Relaxed point defects in SiSnMg2P4 (Pc)

Each is one defect in a periodic cell, named by the atoms that it adds and removes. Nearby atoms may have rearranged, and its site needn't be the most stable one. Unless it was free, the lattice is the bulk crystal's, which may come from another functional.

Al in place of one Si atom (AlMg16P32Si7Sn8, charge +1), relaxed in r2SCAN+rVV10:
64
Lattice="8.173 -6.8079 -0.0003 8.173 6.8079 -0.0003 -0.0234 0 13.0792" pbc="T T T"
Mg 7.162 -5.791 -0.001
P 9.115 -2.331 2.263
P 9.202 4.501 2.253
P 3.075 1.086 2.392
P 7.144 1.125 2.401
P 6.943 -5.787 2.514
P 13.281 -2.128 2.521
P 11.42 0.956 2.503
Al 5.115 0.301 2.98
Mg 11.192 -3.373 3.21
Sn 7.171 3.441 3.234
Mg 0.988 0.012 3.256
Mg 9.2 -0.01 3.265
Si 13.279 -0.028 3.263
Mg 11.144 3.319 3.3
Sn 7.21 -3.471 3.412
P 5.089 -2.032 3.368
P 5.139 -0.651 5.174
P 13.31 0.008 5.495
P 11.085 -3.469 5.761
P 1.055 0.215 5.802
P 9.203 0.196 5.797
P 7.289 3.309 5.77
P 11.008 3.286 5.82
P 7.375 -3.513 5.902
Sn 3.021 -1.143 6.54
Sn 11.28 -1.04 6.52
Mg 5.106 2.285 6.5
Mg 7.161 5.732 6.517
Si 9.245 -4.486 6.607
Mg 7.232 -1.114 6.587
Si 9.153 2.312 6.578
Mg 13.271 2.283 6.557
P 9.152 2.439 8.833
P 9.193 -4.382 8.862
P 3.23 -0.956 9.042
P 15.1 -0.963 9.017
P 11.399 -0.92 9.026
P 5.089 2.14 9.025
P 6.944 -0.972 9.077
P 13.257 2.18 9.084
Mg 0.982 0.045 9.721
Sn 7.111 -3.36 9.843
Mg 11.256 -3.306 9.784
Si 5.086 0.047 9.811
Mg 9.175 0.071 9.751
Si 13.262 0.065 9.794
Sn 7.099 3.475 9.8
Mg 11.227 3.468 9.845
P 13.268 -0.008 12.034
P 5.062 0.076 12.062
P 0.973 -0.253 12.24
P 11.017 -3.338 12.294
P 9.185 -0.246 12.273
P 7.282 3.463 12.31
P 7.271 -3.372 12.382
P 11.047 3.421 12.397
Mg 5.062 -2.251 12.955
Sn 2.949 1.077 12.997
Mg 7.191 1.079 12.998
Si 9.152 -2.344 13.075
Mg 13.242 -2.301 13.071
Sn 11.221 0.984 13.07
Si 9.153 4.468 13.068

Al in place of one Si atom (AlMg32P64Si15Sn16, charge -1), relaxed in r2SCAN+rVV10:
128
Lattice="-8.1496 0 -13.0788 8.1964 0 -13.0795 8.173 -13.6158 -0.0003" pbc="T T T"
P 1.05 -2.468 -23.893
P 7.004 -12.66 -23.626
P 5.16 -9.005 -23.61
P 3.275 -5.911 -23.646
Si 5.149 -6.89 -22.89
Mg 3.114 -3.501 -22.896
Mg 1.052 -0.091 -22.931
Sn 7.197 -10.272 -22.832
P 5.151 -13.58 -20.656
P 5.155 -6.767 -20.653
P 9.245 -13.31 -20.393
P 2.926 -10.185 -20.365
P 1.073 -6.512 -20.382
P -0.819 -3.383 -20.364
P 2.929 -3.369 -20.37
P 7.336 -10.207 -20.312
Mg 5.131 -11.284 -19.619
Si 9.226 -11.194 -19.6
Sn 3.111 -7.777 -19.616
Mg 7.205 -7.789 -19.602
Mg 5.139 -4.464 -19.623
Si 1.057 -4.385 -19.625
Mg -0.962 -0.973 -19.619
Sn 3.102 -0.959 -19.627
P 1.039 -4.344 -17.364
P 9.21 -11.155 -17.335
P 5.143 -11.452 -17.096
P 6.997 -7.755 -17.081
P 3.264 -7.725 -17.106
P 5.135 -4.63 -17.085
P -1.17 -0.956 -17.101
P -4.911 -0.903 -17.105
P 3.258 -0.921 -17.112
Si 5.145 -13.557 -16.35
Mg 9.214 -13.52 -16.365
Si 13.297 -13.55 -16.357
Mg 1.035 -6.7 -16.367
Mg 9.212 -6.705 -16.36
Mg 3.112 -10.148 -16.333
Sn 7.149 -10.148 -16.33
Mg 11.28 -10.122 -16.349
Si 5.131 -6.744 -16.34
Sn -1.01 -3.339 -16.329
Mg 3.1 -3.323 -16.343
Sn 7.149 -3.333 -16.325
P -3.021 -6.852 -14.107
P 5.13 -6.844 -14.108
P -3.01 -0.093 -14.122
P 5.131 -0.069 -14.125
P 1.058 -7.036 -13.883
P -0.911 -10.277 -13.845
P 3.003 -10.288 -13.841
P 7.341 -10.237 -13.816
P 11.096 -10.245 -13.82
P 9.231 -7.119 -13.832
P -5.251 -3.452 -13.816
P -0.825 -3.409 -13.818
P 2.937 -3.406 -13.817
P 7.348 -3.437 -13.812
P -7.103 -0.302 -13.825
P 1.055 -0.29 -13.835
Sn 3.131 -12.651 -13.107
Sn 11.274 -12.655 -13.088
Mg 7.184 -12.645 -13.07
Mg 15.35 -12.644 -13.084
Al 1.045 -9.241 -13.074
Mg 5.128 -9.167 -13.088
Si 9.219 -9.247 -13.083
Mg 13.311 -9.17 -13.08
Sn 11.272 -5.86 -13.085
Mg -0.952 -5.82 -13.082
Sn 3.061 -5.827 -13.109
Mg 7.187 -5.847 -13.07
Mg -3.039 -2.369 -13.08
Si 1.055 -2.416 -13.08
Mg 5.138 -2.352 -13.079
Si 9.225 -2.426 -13.082
P 9.2 -9.282 -10.816
P 1.026 -2.465 -10.811
P 1.025 -9.269 -10.718
P 3.264 -12.719 -10.579
P 11.428 -12.72 -10.569
P -1.189 -5.867 -10.552
P 3.252 -5.904 -10.582
P 6.983 -12.673 -10.546
P 5.117 -9.002 -10.541
P 6.982 -5.871 -10.547
P -3.043 -2.196 -10.545
P 5.126 -2.191 -10.544
Mg 3.07 -10.311 -9.784
Sn 7.142 -10.28 -9.794
Mg 11.27 -10.307 -9.814
Mg 1.031 -6.925 -9.821
Si 5.113 -6.886 -9.814
Mg 9.2 -6.919 -9.831
Sn -1.024 -3.485 -9.792
Mg 3.09 -3.505 -9.813
Sn 7.148 -3.48 -9.799
Si -3.052 -0.081 -9.814
Mg 1.028 -0.103 -9.833
Si 5.131 -0.075 -9.813
P 5.134 -13.584 -7.579
P 5.129 -6.765 -7.576
P 9.22 -13.315 -7.304
P 2.91 -10.188 -7.252
P 7.325 -10.191 -7.28
P 1.046 -6.506 -7.291
P -0.84 -3.383 -7.273
P 2.904 -3.372 -7.281
Mg 5.116 -11.282 -6.551
Si 9.2 -11.191 -6.532
Sn 3.084 -7.774 -6.54
Mg 7.178 -7.784 -6.522
Mg 5.117 -4.465 -6.541
Si 1.034 -4.387 -6.528
Mg -0.988 -0.975 -6.524
Sn 3.081 -0.964 -6.541
P 9.173 -11.143 -4.273
P 1.011 -4.338 -4.262
P 5.092 -11.45 -4.035
P 6.964 -7.771 -4.009
P 3.239 -7.706 -4.022
P 5.114 -4.623 -4.002
P -1.2 -0.945 -4.004
Mg 9.189 -13.499 -3.272
Si 5.118 -6.739 -3.265
Mg 3.082 -3.313 -3.264
Sn 7.098 -10.166 -3.234

Al in place of one Si atom (AlMg32P64Si15Sn16, atomic moments summing to 0.5 μB), relaxed in r2SCAN+rVV10:
128
Lattice="-8.1496 0 -13.0788 8.1964 0 -13.0795 8.173 -13.6158 -0.0003" pbc="T T T"
P 1.053 -2.465 -23.885
P 7.006 -12.663 -23.623
P 5.168 -9.005 -23.609
P 3.284 -5.908 -23.639
Si 5.155 -6.891 -22.882
Mg 3.119 -3.496 -22.889
Mg 1.05 -0.094 -22.915
Sn 7.197 -10.281 -22.82
P 5.151 -13.574 -20.649
P 5.156 -6.762 -20.647
P 9.246 -13.307 -20.382
P 2.927 -10.179 -20.358
P 1.072 -6.506 -20.378
P -0.819 -3.379 -20.356
P 2.932 -3.362 -20.365
P 7.337 -10.203 -20.304
Mg 5.129 -11.276 -19.611
Si 9.226 -11.192 -19.591
Sn 3.109 -7.769 -19.617
Mg 7.206 -7.784 -19.595
Mg 5.139 -4.457 -19.618
Si 1.061 -4.376 -19.625
Mg -0.962 -0.969 -19.613
Sn 3.104 -0.954 -19.622
P 1.042 -4.329 -17.364
P 9.206 -11.154 -17.327
P 5.142 -11.443 -17.08
P 3.266 -7.718 -17.103
P 6.995 -7.748 -17.075
P 5.136 -4.621 -17.081
P -4.916 -0.901 -17.099
P -1.176 -0.948 -17.094
P 3.258 -0.913 -17.108
Mg 9.213 -13.519 -16.361
Si 13.296 -13.542 -16.352
Mg 1.031 -6.688 -16.386
Mg 9.211 -6.697 -16.359
Si 5.133 -13.554 -16.34
Mg 3.096 -10.136 -16.338
Sn 7.15 -10.137 -16.318
Mg 11.277 -10.118 -16.344
Si 5.13 -6.732 -16.335
Sn -1.015 -3.338 -16.332
Mg 3.103 -3.314 -16.34
Sn 7.151 -3.326 -16.32
P -3.02 -6.857 -14.104
P 5.141 -6.84 -14.103
P -3.009 -0.084 -14.11
P 5.132 -0.06 -14.121
P -0.917 -10.273 -13.852
P 1.084 -7.014 -13.893
P 3.002 -10.281 -13.836
P 7.34 -10.232 -13.806
P 11.085 -10.247 -13.817
P 9.236 -7.112 -13.831
P -5.254 -3.446 -13.811
P -0.822 -3.409 -13.818
P 2.942 -3.393 -13.814
P 7.346 -3.428 -13.807
P -7.101 -0.294 -13.825
P 1.055 -0.289 -13.832
Sn 11.273 -12.655 -13.081
Sn 3.121 -12.648 -13.088
Mg 7.188 -12.64 -13.059
Mg 15.344 -12.642 -13.077
Al 1.015 -9.226 -13.07
Mg 5.131 -9.155 -13.075
Si 9.216 -9.237 -13.07
Mg 13.289 -9.175 -13.075
Sn 11.272 -5.854 -13.074
Mg -0.966 -5.825 -13.076
Sn 3.085 -5.804 -13.096
Mg 7.194 -5.835 -13.062
Mg -3.047 -2.369 -13.07
Si 1.056 -2.412 -13.071
Si 9.219 -2.421 -13.071
Mg 5.142 -2.339 -13.071
P 9.202 -9.273 -10.806
P 1.032 -2.462 -10.805
P 1.023 -9.264 -10.719
P 3.259 -12.718 -10.568
P 11.428 -12.716 -10.564
P -1.183 -5.869 -10.552
P 3.256 -5.899 -10.575
P 6.986 -12.669 -10.54
P 5.122 -8.994 -10.533
P 6.988 -5.86 -10.542
P -3.036 -2.194 -10.539
P 5.129 -2.185 -10.538
Mg 3.083 -10.3 -9.768
Sn 7.147 -10.278 -9.785
Mg 11.27 -10.304 -9.807
Mg 1.044 -6.909 -9.801
Si 5.122 -6.876 -9.809
Mg 9.203 -6.912 -9.827
Sn -1.013 -3.481 -9.781
Mg 3.096 -3.497 -9.803
Sn 7.149 -3.471 -9.789
Si -3.045 -0.075 -9.805
Mg 1.031 -0.099 -9.825
Si 5.129 -0.07 -9.806
P 5.136 -13.581 -7.573
P 5.13 -6.757 -7.572
P 9.221 -13.31 -7.298
P 7.324 -10.186 -7.275
P 1.047 -6.503 -7.28
P -0.838 -3.382 -7.267
P 2.906 -3.368 -7.274
P 2.908 -10.184 -7.244
Mg 5.117 -11.278 -6.549
Si 9.2 -11.186 -6.531
Sn 3.088 -7.77 -6.534
Mg 7.177 -7.778 -6.522
Mg 5.118 -4.458 -6.535
Si 1.038 -4.381 -6.521
Mg -0.986 -0.972 -6.519
Sn 3.081 -0.959 -6.537
P 9.168 -11.143 -4.271
P 1.011 -4.332 -4.256
P 5.087 -11.445 -4.035
P 6.961 -7.764 -4.008
P 3.237 -7.702 -4.018
P 5.109 -4.618 -3.997
P -1.204 -0.941 -4.001
Mg 9.183 -13.498 -3.275
Si 5.113 -6.735 -3.262
Mg 3.078 -3.309 -3.257
Sn 7.092 -10.158 -3.242
